Relaxed structures: Cu3Sn with Ag on 15 of 30 Cu sites and Bi on 5 of 10 Sn sites

The cell and atoms relaxed within their starting symmetry. The learned potential PET-MAD chose the sites of any additives.

The crystal (Ag15Bi5Cu15Sn5), relaxed in r2SCAN:
{"group": "Amm2", "cell": {"a": 4.428, "b": 5.938, "c": 53.3}, "sites": [["Ag", "2a", 0, 0, 0.577], ["Ag", "2a", 0, 0, 0.7524], ["Ag", "2a", 0, 0, 0.8749], ["Ag", "2a", 0, 0, 0.9895], ["Ag", "2b", 0.5, 0, 0.2092], ["Ag", "2b", 0.5, 0, 0.3212], ["Ag", "2b", 0.5, 0, 0.4401], ["Ag", "4d", 0, 0.2413, 0.8052], ["Ag", "4d", 0, 0.2479, 0.9225], ["Ag", "4e", 0.5, 0.2419, 0.3906], ["Ag", "4e", 0.5, 0.2432, 0.7737], ["Bi", "2a", 0, 0, 0.2492], ["Bi", "2a", 0, 0, 0.3627], ["Bi", "2a", 0, 0, 0.4818], ["Bi", "2b", 0.5, 0, 0.8334], ["Bi", "2b", 0.5, 0, 0.951], ["Cu", "2a", 0, 0, 0.6579], ["Cu", "2b", 0.5, 0, 0.0434], ["Cu", "2b", 0.5, 0, 0.1304], ["Cu", "4d", 0, 0.2142, 0.6997], ["Cu", "4d", 0, 0.2259, 0.118], ["Cu", "4d", 0, 0.2412, 0.0308], ["Cu", "4e", 0.5, 0.2191, 0.6706], ["Cu", "4e", 0.5, 0.2205, 0.0881], ["Cu", "4e", 0.5, 0.2228, 0.0031], ["Sn", "2a", 0, 0, 0.0738], ["Sn", "2a", 0, 0, 0.1619], ["Sn", "2b", 0.5, 0, 0.5423], ["Sn", "2b", 0.5, 0, 0.6265], ["Sn", "2b", 0.5, 0, 0.7168]]}
